Relaxed surfaces of LiCoPO4 (Pnma)

Miller indices refer to the conventional cell with roughly a = 10.2 Å, b = 5.9 Å, c = 4.7 Å. A slab's termination, or an adsorbate's site, needn't be the most stable one. Unless it was free, the lattice is the bulk crystal's, which may come from another functional.

A (010) slab (16 Co, 16 Li, 64 O and 16 P atoms), relaxed in r2SCAN+U with the first 34 atoms held:
112
Lattice="9.4078 0 0 0 10.1782 0 0 0 25.9109" pbc="T T F"
Li 4.58 0.289 5.858
Li 7.179 5.377 5.857
O 3.343 1.77 6.067
O 7.943 1.942 6.079
O 8.417 6.859 6.066
O 3.816 7.031 6.079
O 3.945 4.627 7.035
O 7.815 9.716 7.035
P 7.368 1.008 7.13
O 5.811 1.059 7.15
O 8.567 4.63 7.115
P 4.391 6.096 7.13
O 5.948 6.148 7.15
O 3.192 9.719 7.115
P 2.659 1.004 7.206
P 9.1 6.093 7.206
O 1.149 1.085 7.273
O 1.203 6.174 7.273
Co 4.665 2.811 7.412
Co 9.359 2.761 7.378
Co 2.4 7.85 7.379
Co 7.095 7.9 7.412
O 3.353 1.61 8.499
O 8.011 1.555 8.477
O 3.748 6.644 8.477
O 8.408 6.7 8.499
Li 2.37 5.083 8.594
Li 9.39 10.172 8.593
Li 4.659 0.013 8.738
Li 7.101 5.103 8.739
O 1.044 3.397 8.99
O 5.748 3.397 8.99
O 1.308 8.486 8.99
O 6.012 8.486 8.99
O 1.367 0.454 10.231
O 6.05 0.451 10.226
Co 2.432 2.212 10.22
Co 7.141 2.196 10.204
P 0.402 4.12 10.212
O 3.589 4.083 10.188
P 5.108 4.12 10.217
O 8.289 4.072 10.178
O 0.986 5.544 10.232
O 5.71 5.54 10.225
Co 4.616 7.282 10.208
Co 9.327 7.301 10.222
P 1.95 9.208 10.212
O 3.472 9.161 10.179
P 6.651 9.208 10.217
O 8.17 9.171 10.187
O 1.045 3.384 11.429
O 5.747 3.386 11.435
O 1.309 8.472 11.43
O 6.009 8.474 11.433
Li 2.378 5.076 11.659
Li 7.024 5.072 11.724
Li 4.728 10.16 11.72
Li 9.385 10.16 11.651
O 8.104 1.683 11.944
O 3.407 1.698 11.958
O 3.659 6.77 11.952
O 8.352 6.79 11.959
O 8.405 4.604 13.121
O 3.354 9.694 13.127
O 8.064 9.703 13.147
P 2.779 0.939 13.163
O 1.259 1 13.215
O 5.957 1.006 13.21
P 7.475 0.951 13.172
Co 0.081 2.863 13.155
Co 4.794 2.881 13.184
O 3.69 4.621 13.167
P 4.287 6.046 13.189
P 8.976 6.028 13.165
O 1.088 6.092 13.225
O 5.808 6.083 13.209
Co 2.276 7.948 13.163
Co 6.955 7.964 13.181
O 3.439 1.63 14.403
O 8.143 1.656 14.394
O 8.307 6.718 14.403
O 3.638 6.765 14.405
Li 2.3 5.096 14.644
Li 0.05 10.174 14.628
Li 4.764 0.025 14.811
Li 6.954 5.137 14.815
O 1 3.496 14.867
O 5.642 3.513 14.909
O 1.333 8.579 14.867
O 6.096 8.611 14.896
Co 2.316 2.257 15.93
Co 0.012 7.349 15.933
Co 6.999 2.313 15.986
O 8.193 4.006 16.081
Co 4.779 7.403 16.079
O 3.536 9.063 16.097
P 0.293 4.067 16.166
P 2.032 9.147 16.171
O 8.288 9.089 16.228
P 6.731 9.179 16.238
O 1.502 0.434 16.319
O 6.302 0.47 16.297
O 3.452 3.963 16.256
P 5.011 4.062 16.264
O 0.836 5.526 16.321
O 5.403 5.542 16.318
O 5.641 3.18 17.316
O 0.952 3.251 17.291
O 1.351 8.344 17.294
O 6.13 8.289 17.311
Li 2.237 4.693 17.548
Li 0.089 9.808 17.537

A (010) slab with OH added as an adsorbate (16 Co, 1 H, 16 Li, 65 O and 16 P atoms, net moment 1 μB), relaxed in r2SCAN+U with the first 34 atoms held:
114
Lattice="9.4078 0 0 0 10.1782 0 0 0 25.9109" pbc="T T F"
Li 2.243 4.721 5.857
Li 0.085 9.833 5.866
O 5.633 3.199 6.09
O 0.958 3.277 6.097
O 6.129 8.299 6.102
O 1.348 8.37 6.098
O 1.503 0.451 7.089
O 6.28 0.477 7.129
O 0.836 5.542 7.085
O 5.421 5.552 7.113
O 3.455 3.992 7.156
P 0.295 4.081 7.229
P 5.016 4.076 7.155
O 8.281 9.115 7.18
P 2.03 9.162 7.229
P 6.722 9.19 7.179
O 8.195 4.014 7.312
Co 4.782 7.408 7.341
O 3.533 9.07 7.305
Co 2.318 2.277 7.45
Co 6.988 2.32 7.41
Co 0.014 7.368 7.445
O 1.004 3.499 8.523
O 5.643 3.508 8.503
O 1.327 8.586 8.527
O 6.095 8.608 8.52
Li 6.984 5.103 8.637
Li 4.738 10.172 8.642
Li 2.346 5.081 8.759
Li 0.006 10.156 8.77
O 3.396 1.692 9.018
O 8.1 1.692 9.018
O 3.66 6.781 9.018
O 8.364 6.781 9.018
O 1.236 1.02 10.209
P 2.758 0.964 10.244
O 5.943 1.009 10.227
P 7.463 0.973 10.242
Co 4.791 2.89 10.234
O 1.115 6.111 10.21
P 4.302 6.059 10.234
O 5.824 6.1 10.215
P 9.004 6.06 10.249
Co 2.275 7.956 10.237
Co 6.966 7.981 10.236
O 3.337 9.718 10.245
Co 0.095 2.891 10.27
O 3.707 4.635 10.254
O 8.427 4.635 10.267
O 8.062 9.728 10.254
O 3.406 1.691 11.456
O 8.111 1.696 11.468
O 3.667 6.789 11.464
O 8.345 6.804 11.452
Li 4.731 0.022 11.66
Li 9.4 0.028 11.723
Li 7.041 5.094 11.682
Li 2.413 5.112 11.862
O 5.795 3.395 11.952
O 1.28 8.493 11.96
O 6.004 8.54 11.973
O 1.046 3.37 12.051
O 1.355 0.482 13.153
O 6.054 0.515 13.225
Co 2.432 2.236 13.189
Co 7.183 2.239 13.215
O 3.618 4.027 13.174
P 5.125 4.117 13.162
O 8.279 4.067 13.239
O 5.705 5.545 13.166
O 0.929 5.565 13.167
Co 4.603 7.275 13.203
Co 9.307 7.316 13.184
P 1.917 9.23 13.175
O 3.437 9.164 13.205
P 6.626 9.26 13.203
P 0.396 4.141 13.25
O 8.143 9.211 13.262
O 5.788 3.411 14.397
O 1.267 8.528 14.409
O 5.928 8.542 14.409
O 0.999 3.414 14.504
Li 4.523 10.073 14.571
Li 7.129 5.052 14.653
Li 9.38 10.084 14.834
O 3.386 1.586 14.892
O 3.76 6.678 14.932
O 8.358 6.781 14.889
O 8.048 1.751 15.059
Co 4.676 2.825 15.94
Li 2.05 4.588 15.937
Co 2.37 7.825 15.961
Co 7.009 7.914 15.967
O 1.176 0.959 16.065
Co 9.4 2.752 16.135
P 2.685 0.934 16.158
O 8.429 4.685 16.207
P 8.993 6.136 16.191
O 1.097 6.227 16.19
O 3.277 9.673 16.236
P 4.352 6.106 16.27
O 5.902 6.174 16.274
O 7.79 9.754 16.289
P 7.439 1.058 16.368
O 3.943 4.615 16.392
O 5.913 1.238 16.485
O 3.306 1.711 17.331
O 1.168 3.517 17.254
O 8.299 6.898 17.33
O 3.723 6.983 17.336
O 8.208 1.854 17.427
Li 7.111 5.407 17.549
Li 4.598 0.301 17.566
H 1.704 2.84 17.695

A (010) slab with OH added as an adsorbate (16 Co, 1 H, 16 Li, 65 O and 16 P atoms, net moment 1 μB), relaxed in r2SCAN+U with the first 34 atoms held:
114
Lattice="9.4078 0 0 0 10.1782 0 0 0 25.9109" pbc="T T F"
Li 2.243 4.721 5.857
Li 0.085 9.833 5.866
O 5.633 3.199 6.09
O 0.958 3.277 6.097
O 6.129 8.299 6.102
O 1.348 8.37 6.098
O 1.503 0.451 7.089
O 6.28 0.477 7.129
O 0.836 5.542 7.085
O 5.421 5.552 7.113
O 3.455 3.992 7.156
P 0.295 4.081 7.229
P 5.016 4.076 7.155
O 8.281 9.115 7.18
P 2.03 9.162 7.229
P 6.722 9.19 7.179
O 8.195 4.014 7.312
Co 4.782 7.408 7.341
O 3.533 9.07 7.305
Co 2.318 2.277 7.45
Co 6.988 2.32 7.41
Co 0.014 7.368 7.445
O 1.004 3.499 8.523
O 5.643 3.508 8.503
O 1.327 8.586 8.527
O 6.095 8.608 8.52
Li 6.984 5.103 8.637
Li 4.738 10.172 8.642
Li 2.346 5.081 8.759
Li 0.006 10.156 8.77
O 3.396 1.692 9.018
O 8.1 1.692 9.018
O 3.66 6.781 9.018
O 8.364 6.781 9.018
O 1.236 1.018 10.212
P 2.758 0.965 10.245
O 5.943 1.009 10.224
P 7.463 0.971 10.24
Co 4.791 2.891 10.233
O 1.117 6.113 10.209
P 4.302 6.059 10.234
O 5.823 6.098 10.214
P 9.006 6.062 10.249
Co 2.276 7.958 10.239
Co 6.966 7.977 10.234
O 3.339 9.719 10.248
Co 0.094 2.891 10.27
O 3.705 4.636 10.255
O 8.429 4.637 10.267
O 8.06 9.726 10.253
O 3.403 1.694 11.458
O 8.114 1.695 11.464
O 3.667 6.79 11.464
O 8.351 6.806 11.452
Li 4.731 0.022 11.663
Li 9.403 0.027 11.724
Li 7.052 5.09 11.686
O 5.796 3.398 11.949
Li 2.409 5.115 11.856
O 1.042 3.381 12.049
O 1.291 8.498 11.971
O 6.001 8.517 11.974
O 1.353 0.485 13.17
O 6.052 0.5 13.197
Co 2.421 2.246 13.186
Co 7.182 2.225 13.207
O 3.625 4.029 13.183
P 5.132 4.121 13.16
O 8.276 4.084 13.24
O 5.709 5.55 13.165
O 0.935 5.573 13.168
Co 4.603 7.279 13.204
Co 9.311 7.318 13.19
P 1.923 9.234 13.188
O 3.443 9.173 13.226
P 6.627 9.247 13.194
P 0.393 4.15 13.251
O 8.144 9.193 13.254
O 5.804 3.416 14.394
O 1.267 8.534 14.422
O 5.94 8.541 14.413
O 0.984 3.424 14.504
Li 7.131 5.07 14.648
Li 4.574 10.125 14.593
Li 9.385 10.166 14.808
O 3.356 1.606 14.902
O 3.769 6.674 14.938
O 8.373 6.748 14.91
O 8.077 1.645 14.988
Co 4.688 2.823 15.923
Li 2.092 4.622 15.88
Co 2.386 7.834 15.962
Co 7.034 7.928 15.968
O 1.162 1.019 16.12
P 2.674 0.958 16.175
P 9.017 6.142 16.22
O 1.12 6.236 16.21
P 7.402 1.041 16.288
O 5.857 1.154 16.312
Co 0.026 2.819 16.253
O 8.477 4.674 16.277
P 4.377 6.111 16.272
O 5.928 6.179 16.268
O 3.243 9.692 16.256
O 3.973 4.618 16.397
O 7.799 9.745 16.356
O 3.333 1.727 17.339
O 1.299 3.535 17.312
O 8.317 6.904 17.349
O 3.757 6.995 17.338
O 8.027 1.943 17.359
Li 4.615 0.278 17.527
H 1.991 2.935 17.649
Li 7.112 5.422 17.571

A (010) slab with O added as an adsorbate (16 Co, 16 Li, 65 O and 16 P atoms), relaxed in r2SCAN+U with the first 34 atoms held:
113
Lattice="9.4078 0 0 0 10.1782 0 0 0 25.9109" pbc="T T F"
Li 2.243 4.721 5.857
Li 0.085 9.833 5.866
O 5.633 3.199 6.09
O 0.958 3.277 6.097
O 6.129 8.299 6.102
O 1.348 8.37 6.098
O 1.503 0.451 7.089
O 6.28 0.477 7.129
O 0.836 5.542 7.085
O 5.421 5.552 7.113
O 3.455 3.992 7.156
P 0.295 4.081 7.229
P 5.016 4.076 7.155
O 8.281 9.115 7.18
P 2.03 9.162 7.229
P 6.722 9.19 7.179
O 8.195 4.014 7.312
Co 4.782 7.408 7.341
O 3.533 9.07 7.305
Co 2.318 2.277 7.45
Co 6.988 2.32 7.41
Co 0.014 7.368 7.445
O 1.004 3.499 8.523
O 5.643 3.508 8.503
O 1.327 8.586 8.527
O 6.095 8.608 8.52
Li 6.984 5.103 8.637
Li 4.738 10.172 8.642
Li 2.346 5.081 8.759
Li 0.006 10.156 8.77
O 3.396 1.692 9.018
O 8.1 1.692 9.018
O 3.66 6.781 9.018
O 8.364 6.781 9.018
O 1.238 1.02 10.212
P 2.76 0.963 10.243
O 5.945 1.012 10.229
P 7.464 0.972 10.242
Co 4.794 2.891 10.236
O 1.117 6.111 10.208
P 4.304 6.058 10.235
O 5.825 6.099 10.215
P 9.006 6.06 10.248
Co 2.277 7.955 10.237
Co 6.965 7.979 10.237
O 3.339 9.717 10.245
Co 0.099 2.888 10.272
O 3.708 4.635 10.252
O 8.432 4.634 10.269
O 8.061 9.727 10.254
O 3.411 1.69 11.455
O 8.116 1.696 11.466
O 3.672 6.787 11.467
O 8.347 6.804 11.451
Li 4.728 0.021 11.668
Li 9.395 0.017 11.731
Li 7.043 5.097 11.681
Li 2.424 5.11 11.865
O 5.8 3.405 11.951
O 1.289 8.48 11.966
O 6.003 8.538 11.975
O 1.053 3.367 12.061
O 1.354 0.472 13.152
O 6.066 0.515 13.221
Co 2.433 2.223 13.184
Co 7.192 2.236 13.213
O 3.625 4.028 13.178
P 5.131 4.119 13.166
O 8.283 4.072 13.237
O 5.711 5.548 13.184
O 0.935 5.566 13.165
Co 4.605 7.278 13.214
Co 9.307 7.313 13.187
P 1.921 9.223 13.179
O 3.441 9.163 13.214
P 6.631 9.258 13.201
P 0.401 4.144 13.254
O 8.149 9.202 13.255
O 5.799 3.405 14.395
O 1.263 8.522 14.413
O 5.94 8.546 14.411
O 0.988 3.414 14.515
Li 7.147 5.031 14.632
Li 4.54 10.082 14.596
Li 9.389 10.099 14.841
O 3.378 1.586 14.872
O 8.347 6.76 14.89
O 8.089 1.734 15.048
O 3.778 6.726 14.96
Co 4.671 2.823 15.928
Li 2.073 4.551 15.976
Co 2.344 7.828 15.98
Co 7.02 7.927 15.969
O 1.169 0.983 16.055
P 2.679 0.961 16.16
Co 0.009 2.766 16.166
O 8.388 4.674 16.222
P 8.98 6.119 16.193
O 1.086 6.176 16.176
P 7.434 1.054 16.341
P 4.332 6.13 16.302
O 3.248 9.689 16.254
O 7.823 9.756 16.3
O 5.901 1.19 16.401
O 3.954 4.627 16.378
O 5.877 6.241 16.369
O 1.039 3.404 17.226
O 3.338 1.752 17.294
O 8.316 6.899 17.333
O 8.13 1.897 17.413
O 3.635 6.96 17.366
Li 4.589 0.33 17.56
Li 7.09 5.439 17.587

A (010) slab with O added as an adsorbate (16 Co, 16 Li, 65 O and 16 P atoms), relaxed in r2SCAN+U with the first 34 atoms held:
113
Lattice="9.4078 0 0 0 10.1782 0 0 0 25.9109" pbc="T T F"
Li 2.243 4.721 5.857
Li 0.085 9.833 5.866
O 5.633 3.199 6.09
O 0.958 3.277 6.097
O 6.129 8.299 6.102
O 1.348 8.37 6.098
O 1.503 0.451 7.089
O 6.28 0.477 7.129
O 0.836 5.542 7.085
O 5.421 5.552 7.113
O 3.455 3.992 7.156
P 0.295 4.081 7.229
P 5.016 4.076 7.155
O 8.281 9.115 7.18
P 2.03 9.162 7.229
P 6.722 9.19 7.179
O 8.195 4.014 7.312
Co 4.782 7.408 7.341
O 3.533 9.07 7.305
Co 2.318 2.277 7.45
Co 6.988 2.32 7.41
Co 0.014 7.368 7.445
O 1.004 3.499 8.523
O 5.643 3.508 8.503
O 1.327 8.586 8.527
O 6.095 8.608 8.52
Li 6.984 5.103 8.637
Li 4.738 10.172 8.642
Li 2.346 5.081 8.759
Li 0.006 10.156 8.77
O 3.396 1.692 9.018
O 8.1 1.692 9.018
O 3.66 6.781 9.018
O 8.364 6.781 9.018
O 1.239 1.003 10.213
P 2.76 0.961 10.249
O 5.941 1.008 10.219
P 7.459 0.971 10.244
Co 0.08 2.877 10.236
Co 4.783 2.884 10.221
O 3.706 4.638 10.245
O 1.118 6.111 10.204
P 4.303 6.063 10.231
O 5.824 6.098 10.209
P 9.006 6.062 10.247
Co 6.962 7.981 10.244
O 8.422 4.639 10.261
Co 2.272 7.97 10.255
O 3.35 9.719 10.255
O 8.057 9.726 10.263
O 3.402 1.693 11.465
O 8.108 1.701 11.466
O 3.664 6.787 11.46
O 8.361 6.803 11.457
Li 7.017 5.111 11.64
Li 4.73 0.015 11.71
Li 2.394 5.1 11.732
Li 9.39 0.008 11.771
O 1.071 3.397 11.943
O 5.768 3.401 11.928
O 1.299 8.512 12.001
O 6.002 8.48 12
P 0.439 4.145 13.149
O 0.995 5.574 13.122
O 5.723 5.555 13.142
O 1.351 0.485 13.242
O 6.09 0.47 13.174
Co 2.475 2.205 13.224
Co 7.157 2.215 13.199
O 3.624 4.07 13.21
P 5.14 4.127 13.154
O 8.329 4.053 13.228
Co 4.606 7.29 13.206
Co 9.318 7.31 13.212
P 1.918 9.229 13.241
P 6.642 9.214 13.219
O 3.44 9.172 13.273
O 8.161 9.156 13.272
O 1.121 3.449 14.375
O 5.825 3.414 14.362
O 5.985 8.502 14.448
O 1.248 8.507 14.453
Li 7.095 5.12 14.593
Li 2.416 5.045 14.845
Li 4.514 10.038 14.802
O 3.725 6.641 14.899
O 8.394 6.609 14.906
O 3.322 1.682 15.007
Li 0.056 10.141 15.006
O 7.987 1.658 15.085
Co 0.059 2.84 15.921
O 5.696 0.847 16.011
Co 4.746 2.843 15.994
Co 7.072 7.819 16.022
O 1.19 6.14 16.135
Co 2.371 7.834 16.069
P 7.189 0.91 16.197
P 4.376 6.076 16.238
O 5.935 6.073 16.195
P 9.086 6.056 16.23
P 2.669 1.04 16.307
O 1.136 1.232 16.285
O 3.895 4.618 16.314
O 3.028 9.73 16.264
O 8.609 4.561 16.351
O 7.855 9.745 16.427
O 8.396 6.854 17.327
O 3.827 7.013 17.296
O 3.369 1.78 17.445
Li 6.955 4.765 17.377
O 7.357 1.866 17.521
O 6.235 2.88 17.533
Li 5.054 1.398 18.075

A (010) slab with O added as an adsorbate (16 Co, 16 Li, 65 O and 16 P atoms), relaxed in r2SCAN+U with the first 34 atoms held:
113
Lattice="9.4078 0 0 0 10.1782 0 0 0 25.9109" pbc="T T F"
Li 2.243 4.721 5.857
Li 0.085 9.833 5.866
O 5.633 3.199 6.09
O 0.958 3.277 6.097
O 6.129 8.299 6.102
O 1.348 8.37 6.098
O 1.503 0.451 7.089
O 6.28 0.477 7.129
O 0.836 5.542 7.085
O 5.421 5.552 7.113
O 3.455 3.992 7.156
P 0.295 4.081 7.229
P 5.016 4.076 7.155
O 8.281 9.115 7.18
P 2.03 9.162 7.229
P 6.722 9.19 7.179
O 8.195 4.014 7.312
Co 4.782 7.408 7.341
O 3.533 9.07 7.305
Co 2.318 2.277 7.45
Co 6.988 2.32 7.41
Co 0.014 7.368 7.445
O 1.004 3.499 8.523
O 5.643 3.508 8.503
O 1.327 8.586 8.527
O 6.095 8.608 8.52
Li 6.984 5.103 8.637
Li 4.738 10.172 8.642
Li 2.346 5.081 8.759
Li 0.006 10.156 8.77
O 3.396 1.692 9.018
O 8.1 1.692 9.018
O 3.66 6.781 9.018
O 8.364 6.781 9.018
O 1.237 1.019 10.209
P 2.758 0.963 10.243
O 5.944 1.01 10.227
P 7.463 0.973 10.242
Co 4.792 2.89 10.234
O 1.115 6.111 10.21
P 4.303 6.059 10.234
O 5.824 6.1 10.215
P 9.004 6.061 10.249
Co 2.276 7.956 10.237
Co 6.965 7.981 10.238
O 3.338 9.717 10.245
Co 0.095 2.89 10.267
O 3.707 4.635 10.252
O 8.427 4.635 10.267
O 8.061 9.728 10.254
O 3.407 1.691 11.455
O 8.112 1.697 11.467
O 3.668 6.788 11.464
O 8.346 6.804 11.452
Li 4.729 0.025 11.668
Li 9.398 0.024 11.727
Li 7.041 5.093 11.682
Li 2.419 5.114 11.865
O 1.045 3.373 12.049
O 5.795 3.396 11.952
O 1.286 8.487 11.965
O 6.001 8.539 11.978
O 1.351 0.477 13.153
O 6.062 0.516 13.223
Co 2.429 2.229 13.181
Co 7.189 2.239 13.217
O 3.619 4.029 13.175
P 0.392 4.145 13.243
P 5.126 4.117 13.164
O 8.276 4.075 13.234
O 5.705 5.547 13.171
O 0.931 5.567 13.167
Co 4.603 7.281 13.205
Co 9.307 7.317 13.186
P 1.919 9.228 13.179
O 3.439 9.167 13.214
P 6.629 9.259 13.204
O 8.147 9.205 13.258
O 5.793 3.411 14.397
O 1.264 8.526 14.414
O 5.938 8.545 14.415
O 0.99 3.412 14.498
Li 7.117 5.06 14.649
Li 4.538 10.092 14.593
Li 9.386 10.104 14.839
O 3.372 1.595 14.875
O 3.754 6.696 14.932
O 8.362 6.769 14.897
O 8.091 1.736 15.05
Co 4.671 2.822 15.936
Li 2.07 4.568 15.881
Co 2.36 7.832 15.971
Co 7.021 7.926 15.973
O 1.165 0.989 16.055
P 2.676 0.966 16.16
Co 0.02 2.767 16.162
O 8.409 4.671 16.216
P 8.989 6.122 16.199
O 1.095 6.191 16.201
O 3.243 9.692 16.246
P 7.435 1.058 16.345
P 4.344 6.117 16.268
O 5.894 6.191 16.279
O 7.82 9.758 16.302
O 5.901 1.194 16.401
O 3.938 4.624 16.372
O 1.065 3.417 17.197
O 3.337 1.745 17.3
O 8.3 6.887 17.336
O 3.708 6.986 17.336
O 8.131 1.9 17.417
Li 4.588 0.319 17.557
Li 7.087 5.41 17.558

A (010) slab with O2H added as an adsorbate (16 Co, 1 H, 16 Li, 66 O and 16 P atoms, net moment 3 μB), relaxed in r2SCAN+U with the first 34 atoms held:
115
Lattice="9.4078 0 0 0 10.1782 0 0 0 25.9109" pbc="T T F"
Li 2.243 4.721 5.857
Li 0.085 9.833 5.866
O 5.633 3.199 6.09
O 0.958 3.277 6.097
O 6.129 8.299 6.102
O 1.348 8.37 6.098
O 1.503 0.451 7.089
O 6.28 0.477 7.129
O 0.836 5.542 7.085
O 5.421 5.552 7.113
O 3.455 3.992 7.156
P 0.295 4.081 7.229
P 5.016 4.076 7.155
O 8.281 9.115 7.18
P 2.03 9.162 7.229
P 6.722 9.19 7.179
O 8.195 4.014 7.312
Co 4.782 7.408 7.341
O 3.533 9.07 7.305
Co 2.318 2.277 7.45
Co 6.988 2.32 7.41
Co 0.014 7.368 7.445
O 1.004 3.499 8.523
O 5.643 3.508 8.503
O 1.327 8.586 8.527
O 6.095 8.608 8.52
Li 6.984 5.103 8.637
Li 4.738 10.172 8.642
Li 2.346 5.081 8.759
Li 0.006 10.156 8.77
O 3.396 1.692 9.018
O 8.1 1.692 9.018
O 3.66 6.781 9.018
O 8.364 6.781 9.018
O 1.235 1.018 10.212
P 2.756 0.969 10.248
O 5.938 1.012 10.219
P 7.458 0.974 10.241
Co 4.79 2.893 10.233
O 1.118 6.103 10.208
P 4.302 6.061 10.235
O 5.823 6.096 10.211
P 9.005 6.056 10.244
Co 2.276 7.963 10.245
Co 6.964 7.977 10.24
Co 0.086 2.884 10.26
O 3.702 4.637 10.251
O 8.423 4.633 10.257
O 3.339 9.723 10.259
O 8.055 9.729 10.259
O 3.403 1.706 11.458
O 8.101 1.705 11.463
O 3.66 6.784 11.465
O 8.361 6.797 11.452
Li 4.735 0.033 11.672
Li 7.043 5.109 11.68
Li 9.383 0.028 11.757
Li 2.373 5.106 11.751
O 1.059 3.387 12.015
O 5.759 3.413 11.964
O 1.303 8.491 11.994
O 6.007 8.479 11.988
O 5.712 5.588 13.15
O 1.369 0.486 13.172
O 6.034 0.485 13.169
Co 2.441 2.241 13.196
Co 7.164 2.219 13.213
P 0.419 4.138 13.229
O 3.614 4.092 13.238
O 8.308 4.09 13.22
P 5.13 4.163 13.175
O 0.995 5.567 13.177
Co 4.594 7.325 13.22
Co 9.322 7.328 13.178
P 1.934 9.236 13.211
O 3.457 9.168 13.244
P 6.625 9.239 13.2
O 8.142 9.191 13.243
O 5.814 3.468 14.402
O 1.288 8.545 14.448
O 5.942 8.548 14.432
O 1.072 3.454 14.471
Li 7.165 5.057 14.629
Li 4.604 10.159 14.628
Li 9.398 0.031 14.841
Li 2.337 5.109 14.796
O 3.39 1.616 14.885
O 8.047 1.581 14.916
O 8.375 6.758 14.859
O 3.747 6.562 14.955
Co 4.733 2.819 15.939
Co 2.383 7.852 16.035
Co 7.08 7.937 15.979
O 1.181 1.149 16.12
O 8.488 4.656 16.148
P 9.064 6.107 16.134
O 1.169 6.186 16.058
P 2.689 1.033 16.186
Co 0.064 2.857 16.174
O 5.891 1.149 16.318
P 7.447 1.054 16.271
P 4.375 6.087 16.329
O 5.921 6.189 16.316
O 3.198 9.743 16.292
O 7.84 9.747 16.37
O 3.976 4.597 16.505
O 3.397 1.803 17.31
O 8.088 1.965 17.316
O 8.408 6.857 17.296
O 3.742 7.025 17.345
Li 4.635 0.338 17.542
Li 7.202 5.366 17.535
H 2.737 3.814 17.831
O 0.884 3.88 17.809
O 2.013 3.809 18.503

A (010) slab with O2H added as an adsorbate (16 Co, 1 H, 16 Li, 66 O and 16 P atoms, net moment 1 μB), relaxed in r2SCAN+U with the first 34 atoms held:
115
Lattice="9.4078 0 0 0 10.1782 0 0 0 25.9109" pbc="T T F"
Li 2.243 4.721 5.857
Li 0.085 9.833 5.866
O 5.633 3.199 6.09
O 0.958 3.277 6.097
O 6.129 8.299 6.102
O 1.348 8.37 6.098
O 1.503 0.451 7.089
O 6.28 0.477 7.129
O 0.836 5.542 7.085
O 5.421 5.552 7.113
O 3.455 3.992 7.156
P 0.295 4.081 7.229
P 5.016 4.076 7.155
O 8.281 9.115 7.18
P 2.03 9.162 7.229
P 6.722 9.19 7.179
O 8.195 4.014 7.312
Co 4.782 7.408 7.341
O 3.533 9.07 7.305
Co 2.318 2.277 7.45
Co 6.988 2.32 7.41
Co 0.014 7.368 7.445
O 1.004 3.499 8.523
O 5.643 3.508 8.503
O 1.327 8.586 8.527
O 6.095 8.608 8.52
Li 6.984 5.103 8.637
Li 4.738 10.172 8.642
Li 2.346 5.081 8.759
Li 0.006 10.156 8.77
O 3.396 1.692 9.018
O 8.1 1.692 9.018
O 3.66 6.781 9.018
O 8.364 6.781 9.018
O 1.232 1.02 10.208
P 2.753 0.971 10.247
O 5.936 1.016 10.215
P 7.456 0.976 10.241
Co 4.788 2.892 10.234
O 1.114 6.097 10.216
P 4.3 6.061 10.237
O 5.821 6.092 10.216
P 9.001 6.051 10.245
Co 2.277 7.965 10.242
Co 6.966 7.977 10.233
Co 0.086 2.883 10.263
O 3.698 4.637 10.256
O 8.418 4.629 10.254
O 3.336 9.726 10.255
O 8.052 9.73 10.256
O 3.392 1.709 11.459
O 8.1 1.708 11.462
O 3.661 6.789 11.464
O 8.357 6.79 11.455
Li 4.718 0.022 11.678
Li 7.044 5.092 11.691
Li 9.374 0.017 11.753
Li 2.361 5.097 11.758
O 1.049 3.389 12.031
O 5.75 3.403 11.974
O 1.298 8.491 11.978
O 5.994 8.499 11.959
O 1.349 0.48 13.174
O 6.052 0.489 13.157
Co 2.424 2.225 13.205
Co 7.172 2.219 13.218
P 5.126 4.139 13.195
O 8.289 4.103 13.22
O 0.998 5.551 13.223
O 5.712 5.564 13.178
Co 4.611 7.302 13.202
Co 9.33 7.322 13.172
P 1.931 9.235 13.197
O 3.451 9.181 13.226
P 6.632 9.241 13.172
O 8.148 9.185 13.212
P 0.402 4.128 13.251
O 3.606 4.087 13.251
O 5.803 3.431 14.415
O 1.277 8.53 14.427
O 5.956 8.538 14.398
O 1.009 3.411 14.493
Li 4.64 0.007 14.642
Li 7.152 5.051 14.651
Li 0.005 0.037 14.85
Li 2.41 5.057 14.793
O 3.36 1.616 14.897
O 8.079 1.61 14.936
O 3.74 6.659 14.93
O 8.401 6.769 14.876
Co 4.698 2.809 15.973
Co 2.382 7.873 15.998
Co 7.07 7.953 15.961
P 2.701 0.997 16.203
O 5.832 1.049 16.17
P 7.387 1.033 16.233
O 1.189 1.1 16.157
O 8.502 4.677 16.201
P 9.05 6.135 16.166
O 1.166 6.19 16.151
Co 0.07 2.83 16.303
P 4.382 6.118 16.28
O 5.93 6.225 16.276
O 3.214 9.702 16.261
O 7.849 9.745 16.337
O 3.983 4.634 16.351
O 3.44 1.718 17.332
O 7.888 1.966 17.323
O 8.383 6.886 17.318
O 3.742 7.001 17.337
Li 4.645 0.257 17.508
O 1.712 3.829 17.498
H 1.621 4.808 17.52
Li 7.162 5.396 17.542
O 0.586 3.321 18.133
